Relaxed structures from a DFT study of H2O2 adsorbed on TiN(111), with a full layer of O in the places of the next N, and H on one O in three

They can include metastable forms and reference structures, such as a clean host or a free molecule. Learned potentials proposed many of the starting structures, and made any amorphous part.

A slab (H6N36O26Ti48), relaxed in r2SCAN+rVV10 with the first 48 atoms held:
116
Lattice="10.3475 0 0 -5.1737 8.9612 0 0 0 27" pbc="T T F"
O 1.725 0 5
O 6.898 0 5
O -0.862 1.494 5
O 4.311 1.494 5
O 1.725 2.987 5
O 6.898 2.987 5
O -0.862 4.481 5
O 4.311 4.481 5
O -3.449 5.974 5
O 1.725 5.974 5
O -0.862 7.468 5
O 4.311 7.468 5
Ti 3.449 0 5.95
Ti 8.623 0 5.95
Ti 0.862 1.494 5.95
Ti 6.036 1.494 5.95
Ti -1.725 2.987 5.95
Ti 3.449 2.987 5.95
Ti 0.862 4.481 5.95
Ti 6.036 4.481 5.95
Ti -1.725 5.974 5.95
Ti 3.449 5.974 5.95
Ti -4.311 7.468 5.95
Ti 0.862 7.468 5.95
N 0 0 7.17
N 5.174 0 7.17
N 2.587 1.494 7.17
N 7.761 1.494 7.17
N 0 2.987 7.17
N 5.174 2.987 7.17
N -2.587 4.481 7.17
N 2.587 4.481 7.17
N 0 5.974 7.17
N 5.174 5.974 7.17
N -2.587 7.468 7.17
N 2.587 7.468 7.17
Ti 1.725 0 8.389
Ti 6.898 0 8.389
Ti -0.862 1.494 8.389
Ti 4.311 1.494 8.389
Ti 1.725 2.987 8.389
Ti 6.898 2.987 8.389
Ti -0.862 4.481 8.389
Ti 4.311 4.481 8.389
Ti -3.449 5.974 8.389
Ti 1.725 5.974 8.389
Ti -0.862 7.468 8.389
Ti 4.311 7.468 8.389
N 0.86 1.497 9.617
N 6.034 1.498 9.616
N -1.72 2.987 9.617
N 3.453 2.989 9.617
N 0.86 4.477 9.613
N 6.034 4.478 9.615
N -1.728 5.978 9.614
N 3.449 5.978 9.616
N -4.308 7.468 9.617
N 0.866 7.468 9.614
N -1.728 8.958 9.613
N 3.449 8.958 9.614
Ti 2.587 1.493 10.841
Ti 7.759 1.492 10.839
Ti -2.586 4.48 10.841
Ti 2.585 4.48 10.839
Ti -0.005 5.973 10.833
Ti 5.171 5.974 10.842
Ti -0.003 8.96 10.834
Ti 5.173 8.96 10.843
Ti 0.003 2.991 10.855
Ti 5.177 2.988 10.855
Ti -2.584 7.469 10.858
Ti 2.588 7.47 10.854
N -0.86 1.498 12.073
N 4.317 1.503 12.068
N 1.713 2.985 12.069
N 6.886 2.989 12.069
N -0.856 4.469 12.068
N 4.316 4.473 12.075
N -3.445 5.984 12.07
N 1.734 5.976 12.06
N -0.879 7.467 12.063
N 4.298 7.469 12.077
N -3.443 8.949 12.07
N 1.736 8.957 12.062
Ti 6.076 1.43 13.246
Ti 0.901 4.545 13.249
Ti 0.803 7.469 13.204
Ti 3.485 0.068 13.251
Ti 8.661 0.059 13.282
Ti 0.906 1.426 13.253
Ti 3.368 2.994 13.255
Ti 8.543 2.983 13.252
Ti 6.08 4.55 13.26
Ti -1.684 5.907 13.25
Ti 3.488 5.918 13.271
Ti 5.962 7.468 13.259
O 0.001 0.001 14.268
O 2.59 1.49 14.268
O 7.755 1.49 14.269
O -2.586 4.478 14.267
O 2.578 4.484 14.272
O 0.003 5.97 14.284
O 5.175 5.968 14.268
O 0.005 8.955 14.282
O -0.001 2.983 14.385
O 5.173 2.985 14.386
O -2.577 7.465 14.391
O 2.572 7.468 14.372
H -0.005 2.964 15.348
H 5.175 2.988 15.35
H 2.305 7.426 15.324
H -2.546 7.459 15.355
H 0.633 6.372 15.987
H 0.075 8.483 15.973
O 1.112 7 16.568
O 0.073 7.981 16.82

A slab (H6N36O26Ti48), relaxed in r2SCAN+rVV10 with the first 48 atoms held:
116
Lattice="10.3475 0 0 -5.1737 8.9612 0 0 0 27" pbc="T T F"
O 1.725 0 5
O 6.898 0 5
O -0.862 1.494 5
O 4.311 1.494 5
O 1.725 2.987 5
O 6.898 2.987 5
O -0.862 4.481 5
O 4.311 4.481 5
O -3.449 5.974 5
O 1.725 5.974 5
O -0.862 7.468 5
O 4.311 7.468 5
Ti 3.449 0 5.95
Ti 8.623 0 5.95
Ti 0.862 1.494 5.95
Ti 6.036 1.494 5.95
Ti -1.725 2.987 5.95
Ti 3.449 2.987 5.95
Ti 0.862 4.481 5.95
Ti 6.036 4.481 5.95
Ti -1.725 5.974 5.95
Ti 3.449 5.974 5.95
Ti -4.311 7.468 5.95
Ti 0.862 7.468 5.95
N 0 0 7.17
N 5.174 0 7.17
N 2.587 1.494 7.17
N 7.761 1.494 7.17
N 0 2.987 7.17
N 5.174 2.987 7.17
N -2.587 4.481 7.17
N 2.587 4.481 7.17
N 0 5.974 7.17
N 5.174 5.974 7.17
N -2.587 7.468 7.17
N 2.587 7.468 7.17
Ti 1.725 0 8.389
Ti 6.898 0 8.389
Ti -0.862 1.494 8.389
Ti 4.311 1.494 8.389
Ti 1.725 2.987 8.389
Ti 6.898 2.987 8.389
Ti -0.862 4.481 8.389
Ti 4.311 4.481 8.389
Ti -3.449 5.974 8.389
Ti 1.725 5.974 8.389
Ti -0.862 7.468 8.389
Ti 4.311 7.468 8.389
N 0.861 1.498 9.616
N 6.034 1.497 9.617
N -1.72 2.989 9.617
N 3.453 2.987 9.617
N 0.86 4.478 9.615
N 6.034 4.477 9.613
N -1.725 5.978 9.616
N 3.446 5.978 9.614
N -4.307 7.468 9.614
N 0.866 7.468 9.617
N -1.725 8.958 9.614
N 3.446 8.958 9.613
Ti 5.173 -0.001 10.843
Ti 2.585 1.492 10.839
Ti 7.761 1.493 10.841
Ti 2.587 4.481 10.841
Ti 7.759 4.48 10.839
Ti -0.003 5.974 10.842
Ti 5.169 5.973 10.833
Ti 5.171 8.96 10.834
Ti 0.003 2.988 10.855
Ti 5.177 2.991 10.855
Ti -2.585 7.47 10.854
Ti 2.59 7.469 10.858
N -0.857 1.503 12.068
N 4.314 1.498 12.073
N 1.712 2.99 12.069
N 6.886 2.985 12.069
N -0.858 4.473 12.075
N 4.317 4.469 12.069
N -3.44 5.976 12.06
N 1.729 5.984 12.071
N -0.876 7.469 12.076
N 4.295 7.467 12.063
N 1.731 8.95 12.07
N -3.438 8.957 12.062
Ti 0.903 1.43 13.245
Ti 6.075 4.546 13.249
Ti 5.977 7.469 13.204
Ti 3.487 0.06 13.282
Ti 8.659 0.068 13.251
Ti 6.08 1.426 13.253
Ti 3.37 2.984 13.252
Ti 8.542 2.994 13.255
Ti 0.906 4.55 13.261
Ti -1.685 5.919 13.271
Ti 3.49 5.907 13.251
Ti 0.788 7.468 13.259
O 5.175 0.001 14.268
O 2.582 1.49 14.269
O 7.764 1.491 14.268
O 2.588 4.478 14.268
O 7.752 4.484 14.272
O 0.001 5.968 14.268
O 5.176 5.971 14.284
O -5.169 8.955 14.282
O -0.001 2.985 14.386
O 5.173 2.983 14.385
O -2.602 7.468 14.372
O 2.597 7.465 14.391
H 0.002 2.988 15.35
H 5.168 2.964 15.348
H -2.868 7.426 15.325
H 2.627 7.459 15.355
H 5.811 6.372 15.989
H 5.254 8.483 15.97
O 6.291 7.001 16.568
O 5.253 7.984 16.819

A slab (H6N36O26Ti48), relaxed in r2SCAN+rVV10 with the first 48 atoms held:
116
Lattice="10.3475 0 0 -5.1737 8.9612 0 0 0 27" pbc="T T F"
O 1.725 0 5
O 6.898 0 5
O -0.862 1.494 5
O 4.311 1.494 5
O 1.725 2.987 5
O 6.898 2.987 5
O -0.862 4.481 5
O 4.311 4.481 5
O -3.449 5.974 5
O 1.725 5.974 5
O -0.862 7.468 5
O 4.311 7.468 5
Ti 3.449 0 5.95
Ti 8.623 0 5.95
Ti 0.862 1.494 5.95
Ti 6.036 1.494 5.95
Ti -1.725 2.987 5.95
Ti 3.449 2.987 5.95
Ti 0.862 4.481 5.95
Ti 6.036 4.481 5.95
Ti -1.725 5.974 5.95
Ti 3.449 5.974 5.95
Ti -4.311 7.468 5.95
Ti 0.862 7.468 5.95
N 0 0 7.17
N 5.174 0 7.17
N 2.587 1.494 7.17
N 7.761 1.494 7.17
N 0 2.987 7.17
N 5.174 2.987 7.17
N -2.587 4.481 7.17
N 2.587 4.481 7.17
N 0 5.974 7.17
N 5.174 5.974 7.17
N -2.587 7.468 7.17
N 2.587 7.468 7.17
Ti 1.725 0 8.389
Ti 6.898 0 8.389
Ti -0.862 1.494 8.389
Ti 4.311 1.494 8.389
Ti 1.725 2.987 8.389
Ti 6.898 2.987 8.389
Ti -0.862 4.481 8.389
Ti 4.311 4.481 8.389
Ti -3.449 5.974 8.389
Ti 1.725 5.974 8.389
Ti -0.862 7.468 8.389
Ti 4.311 7.468 8.389
N 8.628 0.004 9.618
N 0.86 1.499 9.611
N 6.014 1.5 9.602
N -1.718 2.986 9.614
N 3.443 2.985 9.619
N 0.863 4.472 9.612
N 6.03 4.479 9.62
N -1.716 5.961 9.597
N 3.457 5.997 9.602
N -4.305 7.474 9.618
N 0.869 7.472 9.619
N -1.732 8.96 9.616
Ti 5.154 0.011 10.842
Ti 7.709 1.499 10.793
Ti -2.58 4.471 10.832
Ti 2.608 4.526 10.793
Ti 0.004 5.963 10.829
Ti 5.172 5.999 10.843
Ti -2.554 7.42 10.817
Ti 0.032 0.041 10.882
Ti 2.538 1.488 10.877
Ti 0.025 2.952 10.893
Ti 5.149 2.983 10.861
Ti 2.611 7.49 10.863
N 9.442 1.503 12.024
N 1.738 3.026 12.028
N -3.419 8.913 12.02
N 4.312 1.505 12.067
N 6.891 2.982 12.069
N -0.858 4.474 12.058
N 4.316 4.472 12.072
N -3.434 5.984 12.066
N 1.735 5.976 12.067
N -0.877 7.461 12.066
N 4.302 7.476 12.071
N 1.731 8.954 12.07
Ti 3.434 0.061 13.2
Ti 8.7 0.095 13.215
Ti 3.337 2.973 13.209
Ti 8.606 2.953 13.217
Ti 0.907 4.477 13.221
Ti 5.994 7.518 13.2
Ti 6.094 1.415 13.274
Ti 6.097 4.556 13.261
Ti -1.676 5.907 13.286
Ti 3.497 5.888 13.276
Ti 0.773 7.46 13.253
O 5.18 5.979 14.247
O -0.007 8.956 14.24
O 7.764 1.497 14.259
O -2.574 4.462 14.256
O 2.582 4.479 14.261
O 0.01 5.951 14.255
O 10.323 0.007 14.379
O 2.601 1.511 14.388
O 0 2.976 14.438
O 5.172 2.984 14.363
O -2.582 7.465 14.354
O 2.586 7.468 14.363
Ti 1.059 1.173 15.324
H 5.153 2.986 15.325
H -0.212 3.354 15.309
H 2.564 7.485 15.325
H -2.709 7.72 15.304
O -3.334 8.827 16.442
O 0.44 2.175 16.771
H -3.877 8.379 17.097
H 0.792 2.006 17.648

A slab (H6N36O26Ti48), relaxed in rev-vdW-DF2 with the first 48 atoms held:
116
Lattice="10.362 0 0 -5.181 8.9737 0 0 0 27.0378" pbc="T T F"
O 1.727 0 5.007
O 6.908 0 5.007
O -0.863 1.496 5.007
O 4.317 1.496 5.007
O 1.727 2.991 5.007
O 6.908 2.991 5.007
O -0.863 4.487 5.007
O 4.317 4.487 5.007
O -3.454 5.982 5.007
O 1.727 5.982 5.007
O -0.863 7.479 5.007
O 4.317 7.479 5.007
Ti 3.454 0 5.958
Ti 8.635 0 5.958
Ti 0.863 1.496 5.958
Ti 6.045 1.496 5.958
Ti -1.727 2.991 5.958
Ti 3.454 2.991 5.958
Ti 0.863 4.487 5.958
Ti 6.045 4.487 5.958
Ti -1.727 5.982 5.958
Ti 3.454 5.982 5.958
Ti -4.317 7.479 5.958
Ti 0.863 7.479 5.958
N 0 0 7.18
N 5.181 0 7.18
N 2.591 1.496 7.18
N 7.772 1.496 7.18
N 0 2.991 7.18
N 5.181 2.991 7.18
N -2.591 4.487 7.18
N 2.591 4.487 7.18
N 0 5.982 7.18
N 5.181 5.982 7.18
N -2.591 7.479 7.18
N 2.591 7.479 7.18
Ti 1.727 0 8.401
Ti 6.908 0 8.401
Ti -0.863 1.496 8.401
Ti 4.317 1.496 8.401
Ti 1.727 2.991 8.401
Ti 6.908 2.991 8.401
Ti -0.863 4.487 8.401
Ti 4.317 4.487 8.401
Ti -3.454 5.982 8.401
Ti 1.727 5.982 8.401
Ti -0.863 7.479 8.401
Ti 4.317 7.479 8.401
N 0.862 1.499 9.63
N 6.043 1.5 9.629
N -1.723 2.991 9.63
N 3.458 2.993 9.63
N 0.862 4.483 9.626
N 6.042 4.484 9.628
N -1.73 5.987 9.627
N 3.454 5.986 9.629
N -4.314 7.479 9.63
N 0.868 7.479 9.627
N -1.73 8.971 9.626
N 3.454 8.971 9.627
Ti 5.179 -0.001 10.849
Ti -0.005 5.982 10.848
Ti -0.001 0 10.857
Ti 2.591 1.496 10.856
Ti 7.77 1.495 10.854
Ti 0.003 2.995 10.871
Ti 5.184 2.992 10.87
Ti -2.589 4.487 10.856
Ti 2.59 4.486 10.854
Ti 5.179 5.982 10.856
Ti -2.588 7.48 10.873
Ti 2.593 7.48 10.868
N -0.861 1.5 12.088
N 4.323 1.506 12.083
N 1.715 2.99 12.084
N 6.896 2.994 12.084
N -0.857 4.476 12.084
N 4.322 4.48 12.089
N -3.449 5.992 12.085
N 1.736 5.984 12.073
N -0.881 7.478 12.078
N 4.305 7.479 12.09
N -3.448 8.962 12.085
N 1.739 8.97 12.076
Ti 0.807 7.479 13.218
Ti 3.491 0.068 13.268
Ti 8.671 0.058 13.3
Ti 0.906 1.429 13.27
Ti 6.084 1.432 13.263
Ti 3.374 2.998 13.272
Ti 8.556 2.988 13.269
Ti 0.902 4.552 13.266
Ti 6.088 4.556 13.277
Ti -1.686 5.916 13.268
Ti 3.492 5.929 13.288
Ti 5.971 7.479 13.276
O 0.002 0.001 14.294
O 2.594 1.493 14.294
O 7.766 1.492 14.296
O -2.589 4.485 14.294
O 2.582 4.49 14.298
O 0.005 5.981 14.312
O 5.182 5.977 14.294
O 0.006 8.967 14.309
O 0 2.987 14.41
O 5.181 2.989 14.411
O -2.581 7.477 14.415
O 2.576 7.477 14.394
H -0.004 2.969 15.383
H 5.184 2.994 15.385
H 2.301 7.422 15.36
H -2.558 7.474 15.39
H 0.636 6.386 16.013
H 0.125 8.518 16.005
O 1.152 7.001 16.599
O 0.148 8.031 16.875

A slab (H6N36O26Ti48), relaxed in vdW-DF2 with the first 48 atoms held:
116
Lattice="10.6041 0 0 -5.3021 9.1834 0 0 0 27.6696" pbc="T T F"
O 1.768 0 5.124
O 7.069 0 5.124
O -0.883 1.531 5.124
O 4.418 1.531 5.124
O 1.768 3.061 5.124
O 7.069 3.061 5.124
O -0.883 4.592 5.124
O 4.418 4.592 5.124
O -3.535 6.122 5.124
O 1.768 6.122 5.124
O -0.883 7.653 5.124
O 4.418 7.653 5.124
Ti 3.534 0 6.098
Ti 8.837 0 6.098
Ti 0.883 1.531 6.098
Ti 6.186 1.531 6.098
Ti -1.768 3.061 6.098
Ti 3.534 3.061 6.098
Ti 0.883 4.592 6.098
Ti 6.186 4.592 6.098
Ti -1.768 6.122 6.098
Ti 3.534 6.122 6.098
Ti -4.418 7.653 6.098
Ti 0.883 7.653 6.098
N 0 0 7.348
N 5.302 0 7.348
N 2.651 1.531 7.348
N 7.953 1.531 7.348
N 0 3.061 7.348
N 5.302 3.061 7.348
N -2.651 4.592 7.348
N 2.651 4.592 7.348
N 0 6.122 7.348
N 5.302 6.122 7.348
N -2.651 7.653 7.348
N 2.651 7.653 7.348
Ti 1.768 0 8.597
Ti 7.069 0 8.597
Ti -0.883 1.531 8.597
Ti 4.418 1.531 8.597
Ti 1.768 3.061 8.597
Ti 7.069 3.061 8.597
Ti -0.883 4.592 8.597
Ti 4.418 4.592 8.597
Ti -3.535 6.122 8.597
Ti 1.768 6.122 8.597
Ti -0.883 7.653 8.597
Ti 4.418 7.653 8.597
N 0.881 4.587 9.85
N -1.771 9.18 9.849
N 0.882 1.534 9.853
N 6.184 1.536 9.852
N -1.763 3.061 9.854
N 3.54 3.063 9.853
N 6.183 4.588 9.852
N -1.771 6.127 9.851
N 3.534 6.127 9.852
N -4.414 7.654 9.854
N 0.889 7.654 9.851
N 3.534 9.179 9.851
Ti -0.001 -0.001 11.103
Ti 5.299 -0.001 11.092
Ti 2.651 1.53 11.1
Ti 7.951 1.528 11.1
Ti 0.003 3.065 11.129
Ti 5.306 3.063 11.129
Ti -2.65 4.592 11.1
Ti 2.65 4.593 11.1
Ti -0.005 6.122 11.092
Ti 5.299 6.122 11.102
Ti -2.648 7.655 11.132
Ti 2.653 7.656 11.128
N -0.881 1.535 12.369
N 4.423 1.539 12.363
N 1.757 3.06 12.366
N 7.059 3.063 12.366
N -0.878 4.582 12.365
N 4.423 4.585 12.37
N -3.53 6.13 12.367
N 1.775 6.124 12.357
N -0.898 7.652 12.359
N 4.407 7.654 12.373
N -3.529 9.173 12.367
N 1.777 9.18 12.359
Ti 0.812 7.655 13.533
Ti 3.578 0.079 13.579
Ti 8.884 0.073 13.61
Ti 0.934 1.453 13.582
Ti 6.231 1.455 13.576
Ti 3.443 3.068 13.583
Ti 8.746 3.058 13.58
Ti 0.928 4.67 13.579
Ti 6.236 4.672 13.59
Ti -1.72 6.044 13.581
Ti 3.583 6.054 13.6
Ti 6.101 7.654 13.589
O 0.002 0.001 14.605
O 2.655 1.528 14.603
O 7.948 1.527 14.604
O -2.649 4.589 14.603
O 2.643 4.595 14.606
O 0.002 6.118 14.615
O 5.304 6.117 14.605
O 0.002 9.181 14.614
O 0 3.057 14.724
O 5.302 3.06 14.725
O -2.639 7.651 14.73
O 2.638 7.653 14.714
H -0.004 3.042 15.695
H 5.303 3.063 15.696
H -2.606 7.649 15.702
H 2.446 7.63 15.679
H 0.015 8.718 16.431
H 0.578 6.546 16.473
O 1.044 7.187 17.057
O -0.061 8.196 17.267

A slab (H6N36O26Ti48), relaxed in rev-vdW-DF2 with the first 48 atoms held:
116
Lattice="10.362 0 0 -5.181 8.9737 0 0 0 27.0378" pbc="T T F"
O 1.727 0 5.007
O 6.908 0 5.007
O -0.863 1.496 5.007
O 4.317 1.496 5.007
O 1.727 2.991 5.007
O 6.908 2.991 5.007
O -0.863 4.487 5.007
O 4.317 4.487 5.007
O -3.454 5.982 5.007
O 1.727 5.982 5.007
O -0.863 7.479 5.007
O 4.317 7.479 5.007
Ti 3.454 0 5.958
Ti 8.635 0 5.958
Ti 0.863 1.496 5.958
Ti 6.045 1.496 5.958
Ti -1.727 2.991 5.958
Ti 3.454 2.991 5.958
Ti 0.863 4.487 5.958
Ti 6.045 4.487 5.958
Ti -1.727 5.982 5.958
Ti 3.454 5.982 5.958
Ti -4.317 7.479 5.958
Ti 0.863 7.479 5.958
N 0 0 7.18
N 5.181 0 7.18
N 2.591 1.496 7.18
N 7.772 1.496 7.18
N 0 2.991 7.18
N 5.181 2.991 7.18
N -2.591 4.487 7.18
N 2.591 4.487 7.18
N 0 5.982 7.18
N 5.181 5.982 7.18
N -2.591 7.479 7.18
N 2.591 7.479 7.18
Ti 1.727 0 8.401
Ti 6.908 0 8.401
Ti -0.863 1.496 8.401
Ti 4.317 1.496 8.401
Ti 1.727 2.991 8.401
Ti 6.908 2.991 8.401
Ti -0.863 4.487 8.401
Ti 4.317 4.487 8.401
Ti -3.454 5.982 8.401
Ti 1.727 5.982 8.401
Ti -0.863 7.479 8.401
Ti 4.317 7.479 8.401
N 3.447 -0.001 9.629
N 8.639 0.003 9.631
N 0.862 1.501 9.624
N 6.023 1.502 9.615
N -1.721 2.99 9.628
N 3.448 2.99 9.632
N 0.864 4.479 9.626
N 6.039 4.485 9.633
N -1.718 5.969 9.611
N 3.461 6.005 9.615
N -4.312 7.484 9.631
N 0.871 7.482 9.632
Ti 7.723 1.501 10.81
Ti -2.585 4.48 10.848
Ti 2.611 4.53 10.81
Ti 0.004 5.974 10.845
Ti -2.559 7.434 10.831
Ti 0.031 0.039 10.893
Ti 5.164 0.011 10.856
Ti 2.544 1.49 10.888
Ti 0.023 2.959 10.905
Ti 5.159 2.988 10.875
Ti 5.179 6.005 10.857
Ti 2.612 7.498 10.877
N 9.461 1.505 12.042
N 1.738 3.025 12.047
N -3.428 8.931 12.037
N 4.318 1.507 12.082
N 6.901 2.987 12.084
N -0.859 4.48 12.073
N 4.322 4.477 12.086
N -3.44 5.993 12.08
N 1.737 5.984 12.082
N -0.879 7.473 12.08
N 4.308 7.487 12.085
N 1.735 8.966 12.085
Ti 3.44 0.055 13.215
Ti 8.709 0.095 13.233
Ti 3.343 2.98 13.227
Ti 8.618 2.958 13.235
Ti 0.908 4.484 13.239
Ti 6.006 7.526 13.215
Ti 6.1 1.417 13.289
Ti 6.104 4.562 13.279
Ti -1.68 5.916 13.303
Ti 3.502 5.899 13.292
Ti 0.775 7.471 13.271
O 7.775 1.498 14.283
O -2.579 4.47 14.283
O 2.586 4.485 14.286
O 0.009 5.961 14.281
O 5.187 5.988 14.274
O -0.007 8.97 14.267
O 10.341 0.009 14.4
O 2.602 1.511 14.411
O 5.18 2.988 14.389
O -2.585 7.475 14.377
O 2.59 7.478 14.389
O -0.002 2.983 14.461
H -0.213 3.358 15.345
H -2.717 7.735 15.341
Ti 1.067 1.162 15.365
H 5.165 2.988 15.362
H 2.568 7.493 15.362
O -3.327 8.818 16.485
O 0.432 2.177 16.809
H -3.857 8.365 17.162
H 0.786 2.048 17.703

A slab (H6N36O26Ti48), relaxed in vdW-DF2 with the first 48 atoms held:
116
Lattice="10.6041 0 0 -5.3021 9.1834 0 0 0 27.6696" pbc="T T F"
O 1.768 0 5.124
O 7.069 0 5.124
O -0.883 1.531 5.124
O 4.418 1.531 5.124
O 1.768 3.061 5.124
O 7.069 3.061 5.124
O -0.883 4.592 5.124
O 4.418 4.592 5.124
O -3.535 6.122 5.124
O 1.768 6.122 5.124
O -0.883 7.653 5.124
O 4.418 7.653 5.124
Ti 3.534 0 6.098
Ti 8.837 0 6.098
Ti 0.883 1.531 6.098
Ti 6.186 1.531 6.098
Ti -1.768 3.061 6.098
Ti 3.534 3.061 6.098
Ti 0.883 4.592 6.098
Ti 6.186 4.592 6.098
Ti -1.768 6.122 6.098
Ti 3.534 6.122 6.098
Ti -4.418 7.653 6.098
Ti 0.883 7.653 6.098
N 0 0 7.348
N 5.302 0 7.348
N 2.651 1.531 7.348
N 7.953 1.531 7.348
N 0 3.061 7.348
N 5.302 3.061 7.348
N -2.651 4.592 7.348
N 2.651 4.592 7.348
N 0 6.122 7.348
N 5.302 6.122 7.348
N -2.651 7.653 7.348
N 2.651 7.653 7.348
Ti 1.768 0 8.597
Ti 7.069 0 8.597
Ti -0.883 1.531 8.597
Ti 4.418 1.531 8.597
Ti 1.768 3.061 8.597
Ti 7.069 3.061 8.597
Ti -0.883 4.592 8.597
Ti 4.418 4.592 8.597
Ti -3.535 6.122 8.597
Ti 1.768 6.122 8.597
Ti -0.883 7.653 8.597
Ti 4.418 7.653 8.597
N 0.881 1.537 9.846
N 6.162 1.539 9.839
N -1.762 3.058 9.849
N 0.885 4.583 9.848
N -1.758 6.109 9.832
N 3.542 6.148 9.839
N 8.84 0.005 9.855
N 3.528 3.06 9.856
N 6.178 4.589 9.859
N -4.412 7.659 9.854
N 0.891 7.659 9.859
N -1.776 9.181 9.852
Ti 5.275 0.015 11.1
Ti 7.893 1.538 11.054
Ti 5.266 3.056 11.139
Ti -2.644 4.577 11.089
Ti 2.674 4.647 11.053
Ti 0.009 6.109 11.087
Ti 5.301 6.155 11.101
Ti -2.613 7.595 11.087
Ti 2.68 7.685 11.141
Ti 0.042 0.051 11.155
Ti 2.588 1.522 11.151
Ti 0.028 3.02 11.178
N 9.667 1.538 12.312
N 1.788 3.109 12.316
N -0.879 4.585 12.349
N -3.498 9.122 12.307
N 4.415 1.541 12.366
N 7.06 3.054 12.364
N 4.419 4.584 12.37
N -3.521 6.128 12.361
N 1.78 6.124 12.362
N -0.896 7.645 12.361
N 4.411 7.664 12.369
N 1.774 9.18 12.37
Ti 3.513 0.075 13.525
Ti 8.942 0.107 13.547
Ti 3.399 3.029 13.541
Ti 8.826 3.024 13.543
Ti 0.927 4.581 13.547
Ti 6.134 7.716 13.526
Ti 6.264 1.432 13.62
Ti 6.254 4.675 13.586
Ti -1.708 6.034 13.616
Ti 3.587 6.009 13.621
Ti 0.783 7.642 13.579
O 7.958 1.536 14.598
O -2.64 4.577 14.589
O 2.643 4.59 14.6
O 0.008 6.103 14.588
O 5.307 6.128 14.578
O -0.008 9.181 14.573
O -0.007 0.022 14.732
O 2.637 1.545 14.739
O 5.3 3.054 14.701
O -2.639 7.638 14.687
O 2.655 7.652 14.7
O -0.01 3.069 14.784
Ti 1.1 1.17 15.75
H 5.282 3.063 15.671
H -0.221 3.433 15.667
H 2.634 7.671 15.67
H -2.721 7.807 15.654
O -3.411 9.049 16.893
O 0.429 2.233 17.174
H -3.881 8.655 17.642
H 0.717 2.113 18.09
